Relaxed crystal structures

Ta4MoS2 (I4/mmm), relaxed in r2SCAN+rVV10:
{"group": "I4/mmm", "cell": {"a": 3.28, "c": 21.559}, "sites": [["Mo", "2a", 0, 0, 0], ["Ta", "4e", 0, 0, 0.429], ["Ta", "4e", 0, 0, 0.1527], ["S", "4e", 0, 0, 0.3028]]}

Ta10Mo7S2 (I4/mmm), relaxed in r2SCAN+rVV10:
{"group": "I4/mmm", "cell": {"a": 3.23, "c": 60.381}, "sites": [["Mo", "2a", 0, 0, 0], ["Ta", "4e", 0, 0, 0.4736], ["Mo", "4e", 0, 0, 0.0528], ["Ta", "4e", 0, 0, 0.4207], ["Mo", "4e", 0, 0, 0.1057], ["Ta", "4e", 0, 0, 0.3679], ["Mo", "4e", 0, 0, 0.1592], ["Ta", "4e", 0, 0, 0.3158], ["Ta", "4e", 0, 0, 0.2138], ["S", "4e", 0, 0, 0.2695]]}

Ta2Mo7S2 (I4/mmm), relaxed in r2SCAN+rVV10:
{"group": "I4/mmm", "cell": {"a": 3.198, "c": 34.664}, "sites": [["Mo", "2a", 0, 0, 0], ["Mo", "4e", 0, 0, 0.455], ["Mo", "4e", 0, 0, 0.0901], ["Mo", "4e", 0, 0, 0.3671], ["Ta", "4e", 0, 0, 0.1809], ["S", "4e", 0, 0, 0.2884]]}

Ta5Mo5S2 (Immm), relaxed in r2SCAN+rVV10:
{"group": "Immm", "cell": {"a": 3.271, "b": 4.391, "c": 29.659}, "sites": [["Ta", "2a", 0, 0, 0], ["Ta", "4i", 0, 0, 0.1533], ["Ta", "4j", 0.5, 0, 0.4216], ["Mo", "2c", 0.5, 0.5, 0], ["Mo", "4i", 0, 0, 0.3438], ["Mo", "4j", 0.5, 0, 0.0771], ["S", "4j", 0.5, 0, 0.2131]]}

TaS (R-3m), relaxed in r2SCAN+rVV10:
{"group": "R-3m", "cell": {"a": 3.251, "c": 24.95}, "sites": [["Ta", "6c", 0, 0, 0.3786], ["S", "6c", 0, 0, 0.1076]]}

Ta8Mo7S (P4mm), relaxed in r2SCAN+rVV10:
{"group": "P4mm", "cell": {"a": 3.221, "c": 51.045}, "sites": [["S", "1b", 0.5, 0.5, 0], ["Ta", "1a", 0, 0, 0.0203], ["Ta", "1b", 0.5, 0.5, 0.0551], ["Mo", "1a", 0, 0, 0.0847], ["Ta", "1b", 0.5, 0.5, 0.1169], ["Mo", "1a", 0, 0, 0.148], ["Ta", "1b", 0.5, 0.5, 0.1794], ["Mo", "1a", 0, 0, 0.2107], ["Ta", "1b", 0.5, 0.5, 0.2421], ["Mo", "1a", 0, 0, 0.2734], ["Ta", "1b", 0.5, 0.5, 0.3047], ["Mo", "1a", 0, 0, 0.336], ["Ta", "1b", 0.5, 0.5, 0.3673], ["Mo", "1a", 0, 0, 0.3986], ["Ta", "1b", 0.5, 0.5, 0.4299], ["Mo", "1a", 0, 0, 0.4612], ["Ta", "1b", 0.5, 0.5, 0.4925], ["Mo", "1a", 0, 0, 0.5238], ["Ta", "1b", 0.5, 0.5, 0.5551], ["Mo", "1a", 0, 0, 0.5864], ["Ta", "1b", 0.5, 0.5, 0.6177], ["Mo", "1a", 0, 0, 0.649], ["Ta", "1b", 0.5, 0.5, 0.6804], ["Mo", "1a", 0, 0, 0.7117], ["Ta", "1b", 0.5, 0.5, 0.743], ["Mo", "1a", 0, 0, 0.7743], ["Ta", "1b", 0.5, 0.5, 0.8056], ["Mo", "1a", 0, 0, 0.8371], ["Ta", "1b", 0.5, 0.5, 0.8682], ["Mo", "1a", 0, 0, 0.8992], ["Ta", "1b", 0.5, 0.5, 0.9304], ["S", "1a", 0, 0, 0.9513]]}

Mo9S2 (I4/mmm), relaxed in r2SCAN+rVV10:
{"group": "I4/mmm", "cell": {"a": 3.149, "c": 35.316}, "sites": [["Mo", "2a", 0, 0, 0], ["Mo", "4e", 0, 0, 0.4556], ["Mo", "4e", 0, 0, 0.0892], ["Mo", "4e", 0, 0, 0.3684], ["Mo", "4e", 0, 0, 0.1787], ["S", "4e", 0, 0, 0.2905]]}

Ta3Mo3S2 (Amm2), relaxed in r2SCAN+rVV10:
{"group": "Amm2", "cell": {"a": 3.237, "b": 3.262, "c": 25.388}, "sites": [["S", "2b", 0.5, 0, 0.5], ["Ta", "2a", 0, 0, 0.0348], ["Mo", "2b", 0.5, 0, 0.6008], ["Ta", "2a", 0, 0, 0.1624], ["Mo", "2b", 0.5, 0, 0.7264], ["Ta", "2a", 0, 0, 0.2876], ["Mo", "2b", 0.5, 0, 0.8519], ["S", "2a", 0, 0, 0.9181]]}

Ta3Mo3S2 (P4mm), no spin, relaxed in r2SCAN+rVV10:
{"group": "P4mm", "cell": {"a": 3.244, "c": 12.572}, "sites": [["S", "1b", 0.5, 0.5, 0], ["Ta", "1a", 0, 0, 0.0838], ["Mo", "1b", 0.5, 0.5, 0.2099], ["Ta", "1a", 0, 0, 0.3356], ["Mo", "1b", 0.5, 0.5, 0.4632], ["Ta", "1a", 0, 0, 0.5837], ["Mo", "1b", 0.5, 0.5, 0.7216], ["S", "1a", 0, 0, 0.7962]]}
